Relaxed structures: amorphous SiO2/HfO2 with an oxide layer of 75% Yb and 25% Nb

Each slab has the added oxide between SiO2 below and HfO2 above. Learned potentials melted, quenched and relaxed it. DFT then relaxed only its middle, for up to 12 steps.

A slab (Hf24Nb2O110Si24Yb6), relaxed in r2SCAN:
166
Lattice="10.5 0 0 0 10.5 0 0 0 30" pbc="T T F"
O 8.393 4.509 5.471
O 8.244 7.063 5.461
O 7.973 9.884 5.545
O 0.347 5.81 5.682
O 7.394 2.097 5.813
O 5.726 4.216 5.946
O 3.001 4.612 5.975
Si 9.213 5.822 5.997
O 9.852 1.128 6.149
Si 7.237 3.66 6.249
Si 8.248 0.815 6.321
Si 8.273 8.459 6.302
O 0.649 3.451 6.392
Si 1.443 4.853 6.485
O 4.195 2.248 6.582
Si 4.308 3.884 6.669
O 9.821 8.393 6.739
Si 0.405 1.994 7.029
O 1.873 1.411 7.28
O 1.326 9.439 7.549
O 9.158 5.789 7.624
Si 3.43 1.327 7.669
O 7.431 8.527 7.717
O 3.8 10.243 7.774
O 7.784 0.582 7.875
O 7.485 3.846 7.862
O 1.698 5.361 8.016
Si 0.031 8.687 8.142
O 4.382 4.26 8.273
O 3.086 7.684 8.336
O 10.147 2.132 8.425
Si 2.68 9.255 8.397
Si 8.338 4.94 8.72
Si 7.905 9.722 8.756
Si 1.965 6.646 8.955
O 0.535 7.417 9.012
O 3.798 1.893 9.142
O 9.495 9.501 9.086
O 7.368 5.974 9.487
Si 4.238 3.386 9.675
O 9.344 4.196 9.771
Si 9.677 2.603 9.878
O 2.225 9.518 9.938
O 7.065 9.722 10.106
O 8.286 1.873 10.269
O 2.954 3.808 10.541
O 2.114 6.223 10.473
O 5.494 3.584 10.735
O 4.561 10.056 10.677
Si 7.098 6.653 10.933
O 5.561 7.309 10.973
O 0.17 2.151 11.103
Si 3.124 9.677 11.266
Si 6.024 10.118 11.261
O 8.226 7.639 11.441
Si 2.486 5.024 11.483
O 6.279 1.135 11.698
Si 7.784 1.689 11.795
O 6.968 5.45 11.989
O 2.418 0.363 12.075
Si 6.243 4.037 12.15
O 3.74 5.739 12.217
Si 4.491 7.156 12.193
O 3.399 8.359 12.174
Nb 0.54 0.66 12.419
O 7.539 3.095 12.531
O 1.405 4.482 12.509
O 8.806 0.686 12.567
O 6.312 9.349 12.679
O 0.143 9.411 12.806
Yb 8.554 8.943 12.972
O 5.317 4.23 13.469
O 5.25 7.099 13.667
Hf 0.186 3.752 13.862
O 0.943 1.598 13.964
O 9.595 5.271 14.001
Si 5.234 5.567 14.451
Nb 5.633 9.412 14.651
O 4.059 10.321 14.677
O 7.839 8.256 14.856
O 6.882 0.169 15.344
O 6.597 5.486 15.326
O 3.914 5.639 15.323
O 9.422 2.491 15.365
O 1.278 3.919 15.461
Yb 8.661 6.338 15.468
Yb 2.324 1.1 15.755
O 1.51 9.516 16.066
O 3.646 2.594 16.302
O 5.303 8.548 16.327
Hf 8.196 1.395 16.485
O 6.765 2.744 16.705
O 10.184 7.45 16.674
Hf 10.439 3.485 16.948
Yb 3.038 4.647 16.866
O 8.842 4.689 16.873
Si 0.199 8.999 16.909
O 9.405 10.035 16.864
Yb 7.371 8.867 17.122
Hf 6.757 4.751 17.285
Yb 3.291 8.748 17.257
O 1.096 1.745 17.38
O 7.228 6.764 17.527
Hf 5.035 2.07 17.633
O 3.781 0.335 17.714
O 4.914 4.181 17.815
O 6.873 0.452 18.015
O 1.038 4.823 17.972
O 9.212 2.258 18.109
O 2.903 6.692 18.114
O 0.88 8.763 18.387
Hf 0.647 6.658 18.702
Hf 0.353 1.022 19.157
O 7.341 4.72 19.2
O 7.607 8.715 19.225
O 3.702 8.834 19.325
O 4.696 1.994 19.568
O 9.501 6.133 19.606
Hf 7.509 6.756 19.646
Hf 8.773 3.524 19.931
Hf 7.361 0.167 19.977
Hf 3.828 0.286 19.959
Hf 3.599 7.069 20.05
O 7.523 2.148 20.092
O 9.496 10.372 20.099
O 1.857 0.326 20.169
O 5.43 6.473 20.219
O 0.16 2.611 20.303
O 1.618 6.687 20.503
O 5.589 9.925 20.701
O 7.423 6.925 21.592
O 9.113 4.002 21.843
O 9.699 8.06 21.753
O 3.977 4.436 21.996
O 6.608 1.054 22.105
O 9.315 1.159 22.133
O 6.505 4.501 22.114
O 4.044 7.906 22.12
Hf 10.402 9.966 22.07
O 3.994 1.056 22.156
O 1.223 4.529 22.339
Hf 0.553 6.525 22.321
Hf 5.484 2.782 22.491
Hf 5.59 6.316 22.521
Hf 0.152 2.727 22.598
O 1.295 0.87 22.663
Hf 5.391 9.995 22.834
O 1.316 8.473 22.869
Hf 8.166 7.737 23.193
O 6.19 8.264 23.323
Hf 8.077 4.429 23.517
O 9.469 6.162 23.529
Hf 2.77 4.531 23.641
O 8.905 9.637 23.632
Hf 7.944 1.116 23.67
Hf 2.87 1.252 23.802
Hf 3.011 7.878 23.778
O 4.117 2.853 24.032
O 6.838 2.868 24
O 4.196 6.144 24.041
O 7.039 6.103 24.019
O 1.741 6.287 24.082
O 9.313 2.785 24.151
O 1.64 2.861 24.204
O 3.571 9.833 24.227
O 6.328 0.173 24.409

A slab (Hf24Nb2O110Si24Yb6), relaxed in r2SCAN:
166
Lattice="10.5 0 0 0 10.5 0 0 0 29" pbc="T T F"
O 4.413 2.258 5.135
O 3.94 5.146 5.185
O 2.058 3.404 5.324
O 4.41 7.723 5.439
O 5.436 10.142 5.526
O 2.868 0.084 5.595
O 1.858 6.798 5.594
O 9.622 7.086 5.643
Si 3.628 3.621 5.669
O 0.536 1.276 5.832
O 7.02 7.79 5.8
Si 4.308 0.776 5.883
Si 3.434 6.524 5.921
O 0.703 9.109 6.013
Si 5.616 8.594 6.09
O 10.113 3.799 6.164
Si 0.883 2.815 6.253
O 7.891 5.193 6.273
Si 0.564 7.515 6.271
Si 1.424 10.497 6.332
Si 8.194 6.815 6.394
Si 8.693 3.921 6.938
O 8.135 2.381 6.985
O 3.928 3.719 7.257
O 4.317 1.161 7.475
O 3.536 6.479 7.531
O 5.439 8.671 7.707
O 1.507 2.741 7.769
O 0.491 7.145 7.867
O 1.609 0.13 7.954
O 6.822 0.281 8.003
O 8.406 7.182 7.975
Si 4.563 2.6 8.212
Si 7.302 1.797 8.269
O 6.127 2.892 8.31
O 8.848 4.271 8.498
Si 1.221 1.483 8.756
Si 9.74 7.282 8.913
Si 6.03 9.64 8.857
O 10.19 1.552 9.133
Si 3.685 6.339 9.121
O 5.132 5.75 9.597
O 4.765 10.441 9.68
O 7.854 1.797 9.812
O 4.122 2.491 9.753
O 2.521 5.44 9.829
O 3.579 7.838 9.763
O 10.266 8.477 9.918
Si 8.793 4.709 10.029
O 9.475 6.146 10.02
O 2.092 1.247 10.142
O 6.75 8.88 10.068
Si 3.782 1.021 10.401
Si 9.339 1.994 10.435
O 7.321 4.761 10.618
O 9.616 3.561 10.819
Si 5.962 5.532 10.983
Si 0.533 8.116 11.325
Si 2.149 5.572 11.438
Si 3.409 8.086 11.366
O 1.977 8.884 11.537
O 0.842 6.55 11.565
Si 6.307 8.561 11.644
O 9.793 1.172 11.708
O 6.367 6.928 11.719
O 4.696 8.887 11.933
O 3.723 0.959 12.005
O 5.168 4.52 11.982
O 3.313 6.602 12.043
O 2.005 4.181 12.165
Yb 1.883 2.089 12.477
O 9.984 8.551 12.5
O 7.192 9.461 12.612
Yb 8.862 0.105 13.231
Nb 4.893 3.781 13.732
O 1.065 0.88 13.884
O 3.511 2.563 14.037
Si 9.834 7.917 14.027
O 6.401 2.792 14.131
O 8.688 6.805 14.198
Yb 4.017 10.473 14.33
O 0.759 7.331 14.567
O 4.224 8.428 14.688
O 9.609 9.324 14.803
O 4.904 5.215 14.928
O 8.86 1.347 15.019
O 5.845 0.369 15.454
Yb 0.476 0.256 15.704
Hf 7.177 1.85 15.826
Hf 4.484 6.995 15.895
O 2.646 10.334 15.947
Hf 8.134 6.263 16.045
O 6.505 7.401 16.225
O 2.584 6.091 16.314
O 10.04 5.133 16.389
Nb 0.77 6.865 16.445
O 7.001 3.703 16.702
O 9.366 7.547 16.783
Yb 6.133 9.526 17.231
O 1.327 8.385 17.513
O 4.249 8.36 17.531
O 7.521 0.738 17.582
O 1.044 0.623 17.824
O 4.771 5.907 17.909
Hf 2.806 9.948 17.917
O 4.586 0.411 17.995
Yb 2.829 4.828 18.14
O 7.995 5.631 18.107
O 0.926 6.02 18.329
O 4.347 3.356 18.447
Hf 6.175 4.445 18.379
Hf 9.936 4.569 18.371
O 1.237 3.501 18.67
O 9.37 2.726 18.799
O 6.492 8.239 19.081
Hf 7.985 1.391 19.444
Hf 0.806 1.703 19.426
Hf 4.625 7.31 19.424
Hf 4.722 1.685 19.504
O 6.561 2.877 19.521
Hf 8.124 7.129 19.579
Hf 1.147 7.543 19.618
O 9.778 8.189 19.608
O 2.869 8.611 19.641
O 2.751 0.908 19.828
O 2.921 5.993 19.937
O 9.747 0.542 20.046
O 6.242 5.818 20.02
O 6.268 0.43 20.054
O 9.624 5.587 20.061
O 4.536 1.749 21.622
O 8.036 1.749 21.623
O 1.034 1.751 21.625
O 1.034 7.002 21.632
O 4.534 7 21.627
O 8.039 6.998 21.63
O 1.037 4.476 21.825
O 4.536 4.475 21.823
O 8.038 4.474 21.823
O 1.037 9.724 21.822
O 4.537 9.723 21.82
O 8.041 9.722 21.822
Hf 2.787 0.338 22.108
Hf 6.29 0.337 22.107
Hf 9.788 0.338 22.109
Hf 2.787 5.59 22.115
Hf 6.288 5.587 22.113
Hf 9.787 5.59 22.116
Hf 1.036 3.002 23.211
Hf 4.536 3 23.208
Hf 8.037 3 23.209
Hf 1.037 8.254 23.215
Hf 4.538 8.253 23.211
Hf 8.039 8.252 23.213
O 2.789 1.707 23.578
O 6.287 1.708 23.576
O 9.784 1.706 23.581
O 2.786 4.148 23.638
O 6.287 4.148 23.636
O 9.787 4.147 23.639
O 2.792 6.959 23.587
O 6.285 6.959 23.582
O 9.785 6.957 23.591
O 2.787 9.4 23.635
O 6.289 9.4 23.634
O 9.79 9.399 23.638

A slab (Hf24Nb2O110Si24Yb6), relaxed in r2SCAN:
166
Lattice="10.5 0 0 0 10.5 0 0 0 29" pbc="T T F"
O 0.461 9.756 5.103
O 0.655 1.933 5.208
O 9.621 7.134 5.298
O 3.019 0.403 5.536
O 9.746 4.379 5.602
Si 1.363 0.512 5.712
Si 9.87 8.713 5.796
O 8.379 9.39 5.786
Si 10.28 2.947 6.193
Si 9.252 5.818 6.246
O 5.738 10.232 6.215
Si 4.124 10.233 6.593
O 8.962 2.128 6.731
O 7.651 5.815 6.651
O 4.944 6.432 6.729
O 3.642 8.702 6.654
Si 7.14 9.61 6.843
O 2.16 6.698 7.192
O 0.056 8.493 7.249
O 1.25 0.537 7.329
Si 6.43 6.566 7.444
Si 3.674 7.267 7.364
O 0.745 3.134 7.508
O 6.796 8.162 7.507
O 10.139 5.967 7.602
Si 0.728 7.141 7.845
O 7.773 0.113 7.957
O 4.055 0.388 8.086
Si 8.644 1.46 8.183
Si 0.999 1.764 8.365
O 10.06 1.348 8.998
O 6.143 5.999 8.965
O 3.961 7.389 8.959
O 7.675 2.354 9.149
O 2.333 1.74 9.374
O 0.928 7.368 9.434
Si 3.67 0.723 9.605
Si 5.272 7.123 9.852
O 6.016 8.556 10.005
O 5.299 0.786 10.078
Si 7.245 3.05 10.562
O 5.798 3.746 10.631
Si 6.197 10.021 10.682
O 7.781 10.314 10.72
O 8.486 4.098 10.815
Si 0.313 7.506 10.915
O 3.186 10.301 10.883
O 9.9 8.831 10.999
O 10.023 6.145 11.29
O 4.719 6.702 11.302
O 10.044 0.965 11.649
Si 9.108 10.075 11.653
Si 9.386 4.809 11.931
O 7.119 2.151 11.974
O 1.508 7.675 12.01
O 5.541 9.842 12.175
O 0.128 3.657 12.253
O 3.24 4.659 12.345
Si 3.99 10.367 12.343
Yb 5.196 3.231 12.554
Si 4.177 5.971 12.606
Si 10.426 2.055 12.749
O 4.125 1.418 12.857
O 8.653 9.937 13.165
O 8.634 5.065 13.313
O 1.403 1.907 13.417
O 5.419 5.33 13.399
Si 1.67 7.26 13.557
O 3.213 9.7 13.576
Hf 1.851 3.96 13.737
O 3.372 6.976 13.698
Yb 7.46 1.03 13.791
O 1.118 5.785 13.85
O 9.359 2.178 13.984
O 0.897 8.324 14.548
O 6.41 3.047 14.584
Yb 2.918 0.914 14.749
O 3.496 3.27 14.716
Yb 7.13 5.358 14.666
O 6.519 7.381 14.924
O 6.412 10.179 14.931
O 0.899 3.646 15.505
Si 6.629 8.808 15.66
Yb 4.305 6.996 15.809
Hf 9.607 3.067 15.857
Hf 5.038 3.086 15.994
Si 1.297 8.514 16.127
O 4.54 1.202 16.169
O 8.758 1.224 16.349
O 8.452 4.627 16.278
O 5.243 5.166 16.296
O 2.24 7.22 16.341
O 1.837 10.084 16.258
O 8.008 8.955 16.603
O 5.352 8.632 16.711
O 0.333 8.64 17.514
Nb 8.564 10.409 17.701
O 6.285 3.239 17.783
O 10.088 3.362 17.843
O 3.478 3.801 17.903
Yb 4.847 10.393 17.893
O 10.46 6.021 18.132
O 6.897 0.59 18.211
O 3.016 1.113 18.181
O 6.966 6.127 18.23
O 3.621 6.292 18.16
O 3.178 9.053 18.221
O 10.374 0.673 18.256
Hf 8.716 4.991 18.278
Hf 1.837 5.154 18.279
Hf 5.219 4.98 18.444
Nb 1.633 10.269 18.461
O 8.641 8.8 19.21
Hf 10.367 7.646 19.45
O 5.366 8.785 19.487
Hf 6.75 2.27 19.554
Hf 10.244 2.319 19.576
Hf 3.339 2.523 19.588
O 1.55 3.69 19.597
Hf 6.966 7.634 19.609
Hf 3.576 7.713 19.616
O 8.393 3.612 19.665
O 1.743 6.414 19.907
O 1.358 8.993 19.907
O 5.015 1.119 19.957
O 8.595 1.136 20.02
O 5.095 3.64 19.956
O 8.737 6.372 20.039
O 1.53 1.161 20.075
O 5.183 6.353 20.089
O 3.361 2.269 21.678
O 6.863 2.27 21.678
O 10.364 2.268 21.68
O 3.364 7.519 21.676
O 6.867 7.521 21.675
O 10.366 7.521 21.674
O 3.364 4.993 21.873
O 6.862 4.992 21.873
O 10.361 4.992 21.875
O 3.363 10.242 21.871
O 6.865 10.244 21.872
O 10.363 10.241 21.874
Hf 1.613 0.856 22.162
Hf 5.114 0.857 22.16
Hf 8.615 0.858 22.163
Hf 1.613 6.106 22.158
Hf 5.113 6.108 22.159
Hf 8.611 6.106 22.16
Hf 3.363 3.52 23.263
Hf 6.861 3.52 23.262
Hf 10.362 3.52 23.264
Hf 3.363 8.77 23.26
Hf 6.864 8.771 23.26
Hf 10.363 8.768 23.262
O 1.613 2.224 23.635
O 5.112 2.224 23.633
O 8.614 2.225 23.635
O 1.613 7.475 23.629
O 5.115 7.476 23.63
O 8.613 7.475 23.631
O 1.613 4.666 23.686
O 5.113 4.666 23.687
O 8.609 4.666 23.689
O 1.614 9.916 23.688
O 5.113 9.916 23.685
O 8.613 9.917 23.689

A slab (Hf24Nb2O110Si24Yb6), relaxed in r2SCAN:
166
Lattice="10.5 0 0 0 10.5 0 0 0 29" pbc="T T F"
O 3.448 8.718 5.038
O 0.634 7.739 5.192
O 6.03 9.548 5.168
O 8.596 8.468 5.526
O 4.009 0.845 5.634
Si 4.506 9.771 5.749
O 7.993 0.663 5.799
Si 2.166 7.961 5.764
O 9.42 3.087 5.918
Si 7.485 9.611 5.94
O 9.349 5.873 6.009
O 2.666 6.396 5.99
O 3.148 3.468 6.101
Si 9.773 7.464 6.082
O 10.472 0.589 6.184
Si 9.185 1.55 6.477
Si 3.411 1.947 6.697
Si 9.834 4.478 6.723
Si 2.521 4.906 6.698
O 0.948 4.583 6.872
O 1.863 9.152 6.878
Si 1.078 0.036 7.239
O 4.611 9.432 7.347
O 2.069 1.305 7.355
O 7.209 9.273 7.503
O 10.144 7.732 7.659
O 4.399 2.02 7.994
O 8.902 1.745 8.077
O 3.348 5.159 8.055
O 9.188 4.302 8.211
Si 5.838 8.989 8.301
O 0.243 10.16 8.579
O 5.655 7.423 8.69
Si 10.134 8.727 8.987
Si 9.125 2.973 9.147
Si 4.086 1.899 9.57
Si 3.077 4.754 9.591
O 8.752 9.179 9.7
O 6.17 9.593 9.769
O 3.168 0.625 9.981
O 3.232 3.21 9.985
O 10.473 2.958 10.098
O 1.569 5.07 10.103
Si 5.601 6.543 10.072
O 0.633 8.047 10.055
O 7.911 3.282 10.177
O 4.376 5.481 10.202
O 7.026 5.795 10.219
O 5.455 1.868 10.416
Si 7.516 9.478 10.712
Si 0.42 4.293 10.982
Si 7.926 4.688 11.024
O 9.521 5.174 11.09
O 5.172 7.385 11.42
Si 1.315 8.192 11.507
Si 3.119 0.301 11.597
O 7.31 0.342 11.591
O 2.456 7.043 11.587
Si 5.828 1.049 11.785
O 7.788 8.283 11.796
O 2.03 9.613 11.8
O 4.665 10.384 11.966
Si 3.894 6.872 12.306
O 2.799 1.609 12.459
O 0.982 4.059 12.512
O 7.404 4.549 12.518
O 0.138 7.958 12.613
O 5.729 2.053 13.04
O 4.137 5.398 12.961
Nb 8.826 7.612 13.295
Yb 3.063 3.398 13.378
O 3.734 7.91 13.552
Yb 6.088 5.133 13.972
O 6.971 7.14 14.143
O 9.305 6.014 14.284
Yb 0.07 4.296 14.553
O 8.96 8.759 14.761
O 4.902 10.21 14.84
O 1.724 2.682 14.888
Yb 5.733 1.629 15.073
O 4.82 3.666 15.094
Nb 3.656 8.928 15.095
O 7.762 1.441 15.341
O 2.09 10.147 15.274
O 1.673 5.247 15.424
Hf 7.738 7.078 16.008
Yb 0.259 9.084 16.043
O 6.81 5.333 16.068
O 2.011 7.738 16.175
O 4.739 7.867 16.217
Hf 1.893 1.416 16.298
O -0.001 0.723 16.455
O 9.768 3.514 16.474
Si 2.124 6.188 16.617
O 4.099 1.46 16.769
O 9.606 7.298 16.778
Hf 8.761 1.657 16.91
Yb 5.261 4.23 17.174
O 3.519 5.854 17.42
O 6.679 2.659 17.71
O 7.038 7.99 17.662
O 1.559 2.676 17.96
O 1.137 5.867 18.004
O 2.803 10.19 17.961
Si 4.235 0.486 18.098
Hf 4.971 7.603 18.145
O 0.431 9.07 18.241
O 8.181 0.258 18.266
Hf 10.401 3.987 18.317
O 5.328 9.791 18.307
O 5.806 5.834 18.473
Hf 10.07 7.314 18.705
O 9.057 5.459 18.868
O 9.178 2.619 18.97
O 4.108 1.463 19.372
O 3.334 7.739 19.364
Hf 7.221 9.46 19.382
Hf 7.296 2.376 19.59
O 3.599 4.211 19.585
Hf 1.885 9.372 19.569
Hf 2.534 5.838 19.667
Hf 7.317 6.084 19.726
Hf 2.491 2.521 19.76
O 8.579 7.905 19.791
O 1.052 4.233 20.107
O 6.081 7.751 20.13
O 1.348 0.721 20.172
O 6.505 0.672 20.239
O 6.65 4.172 20.198
O 0.993 7.511 20.19
O 7.523 2.443 21.799
O 2.273 2.453 21.798
O 2.275 5.941 21.793
O 7.524 5.945 21.796
O 2.275 9.444 21.797
O 7.525 9.439 21.798
O 4.998 2.442 21.991
O 10.246 2.447 21.989
O 5 5.942 21.989
O 10.249 5.945 21.985
O 4.999 9.441 21.989
O 10.251 9.447 21.991
Hf 0.863 0.698 22.281
Hf 6.114 0.692 22.282
Hf 0.866 4.196 22.279
Hf 6.114 4.194 22.281
Hf 0.866 7.693 22.276
Hf 6.117 7.692 22.282
Hf 3.529 2.444 23.38
Hf 8.78 2.444 23.382
Hf 3.53 5.941 23.377
Hf 8.783 5.943 23.379
Hf 3.531 9.441 23.379
Hf 8.781 9.442 23.38
O 2.239 7.693 23.748
O 2.237 0.699 23.751
O 4.677 0.69 23.804
O 7.486 0.693 23.752
O 9.927 0.695 23.807
O 2.238 4.199 23.754
O 4.679 4.192 23.805
O 7.489 4.196 23.752
O 9.93 4.194 23.805
O 4.679 7.691 23.805
O 7.489 7.694 23.755
O 9.931 7.692 23.801

A slab (Hf24Nb2O110Si24Yb6), relaxed in r2SCAN:
166
Lattice="10.5 0 0 0 10.5 0 0 0 29" pbc="T T F"
O 6.463 9.793 5.122
O 0.962 0.732 5.175
O 8.982 10.395 5.183
O 3.79 0.089 5.404
O 9.45 2.54 5.424
O 8.366 7.775 5.36
O 7.145 3.904 5.503
O 9.337 5.275 5.733
Si 7.912 9.303 5.701
Si 9.97 1.032 5.783
O 4.889 5.607 5.806
O 4.597 8.189 5.85
Si 2.286 0.317 6.04
O 4.737 3.018 6.046
Si 5.062 9.721 5.96
Si 8.681 3.822 6.071
Si 5.747 4.28 6.237
Si 9.066 6.73 6.415
Si 4.341 6.861 6.711
O 0.046 7.358 6.745
O 1.889 9.407 6.751
O 2.49 1.681 6.913
O 2.732 6.909 7.056
Si 3.699 2.698 7.236
Si 1.471 7.931 7.309
O 7.829 9.237 7.335
O 9.979 0.842 7.399
O 5.452 10.163 7.499
O 8.748 3.639 7.69
O 8.011 6.479 7.674
O 3.157 4.156 7.776
O 6.177 4.528 7.788
O 5.326 6.929 8.021
O 0.675 4.201 8.415
Si 6.609 5.971 8.395
Si 6.807 9.943 8.389
O 4.516 2.015 8.454
O 7.703 0.726 8.855
Si 9.339 0.747 8.884
Si 9.751 3.635 8.942
O 1.266 8.201 8.925
Si 2.153 4.08 9.044
O 9.783 2.142 9.599
O 9.824 9.882 9.625
O 6.213 9.298 9.748
O 2.436 2.661 9.819
Si 3.984 2.093 9.98
O 9.296 4.708 10.037
O 6.732 6.004 10.01
O 2.362 5.284 10.086
Si 0.27 8.642 10.129
O 4.071 0.533 10.415
O 9.945 7.285 10.542
Si 5.078 9.831 10.794
O 4.801 3.106 10.916
Si 9.717 5.791 11.156
O 4.183 8.607 11.301
O 0.961 9.213 11.509
Si 6.816 5.993 11.627
Si 2.161 5.287 11.7
O 0.528 5.243 11.976
O 8.391 5.787 12.094
O 5.954 10.409 12.059
O 2.664 6.703 12.223
O 3.035 4.13 12.399
O 5.907 4.828 12.353
Si 4.646 3.646 12.535
O 6.388 7.308 12.469
Nb 3.269 8.346 13.001
Si 0.38 9.504 13.057
O 4.887 2.137 13.165
O 9.386 8.971 13.263
Si 5.198 0.603 13.438
Yb 7.309 9.117 13.377
O 0.672 0.46 13.632
O 3.82 10.202 13.569
O 1.467 8.482 13.866
O 4.663 4.261 14.257
O 6.339 0.217 14.473
Yb 5.929 6.117 14.498
O 3.974 7.493 14.481
O 6.977 7.946 15.043
Yb 1.392 0.892 15.548
O 2.215 5.234 15.508
O 7.846 5.397 15.461
O 2.995 2.359 15.642
Yb 9.587 4.271 15.823
Yb 1.726 7.353 15.759
Nb 3.605 4.103 15.857
O 10.429 6.158 16.247
Yb 8.448 7.262 16.242
O 0.061 2.395 16.256
O 0.742 9.299 16.284
O 5.017 5.601 16.404
O 1.579 0.718 17.92
O 4.044 3.711 17.91
O 1.67 7.421 17.933
O 6.921 7.575 17.883
O 9.366 4.221 17.956
O 4.319 0.532 18.123
O 6.782 0.594 18.071
O 6.595 4.023 18.145
O 1.39 4.138 18.12
O 4.389 7.708 18.145
O 9.566 7.7 18.134
O 9.584 0.541 18.154
Hf 0.372 9.429 18.242
Hf 0.304 2.335 18.313
Hf 5.608 5.912 18.273
Hf 0.353 5.863 18.43
Hf 5.597 2.259 18.507
Hf 5.58 9.387 18.451
Hf 2.912 0.608 19.56
Hf 8.198 0.57 19.591
Hf 2.861 4.06 19.579
Hf 8.092 4.093 19.583
Hf 2.965 7.572 19.571
Hf 8.201 7.623 19.632
O 1.844 9.332 19.655
O 1.789 2.322 19.818
O 7.087 5.889 19.767
O 7.025 9.302 19.831
O 7.039 2.309 19.909
O 4.324 5.747 19.897
O 1.814 5.864 19.884
O 9.539 2.415 19.967
O 9.585 5.847 20.029
O 4.32 2.337 20.066
O 9.559 9.344 20.067
O 4.339 9.364 20.073
O 3.16 0.592 21.703
O 8.413 0.598 21.689
O 3.161 4.081 21.71
O 8.413 4.094 21.689
O 3.163 7.58 21.702
O 8.415 7.591 21.686
O 0.438 0.594 21.898
O 5.683 0.594 21.886
O 0.438 4.092 21.901
O 5.685 4.092 21.892
O 0.441 7.594 21.893
O 5.687 7.59 21.883
Hf 4.566 2.342 22.188
Hf 9.822 2.344 22.181
Hf 4.568 5.84 22.188
Hf 9.824 5.844 22.177
Hf 4.57 9.34 22.18
Hf 9.825 9.344 22.178
Hf 1.906 0.59 23.289
Hf 7.154 0.594 23.271
Hf 1.904 4.089 23.294
Hf 7.157 4.094 23.274
Hf 1.905 7.589 23.287
Hf 7.157 7.593 23.269
O 8.444 2.347 23.646
O 8.445 5.848 23.641
O 8.444 9.344 23.639
O 0.753 2.341 23.718
O 3.197 2.334 23.667
O 6.005 2.344 23.708
O 0.753 5.844 23.714
O 3.196 5.838 23.662
O 6.006 5.847 23.708
O 0.754 9.341 23.715
O 3.197 9.335 23.651
O 6.005 9.344 23.701
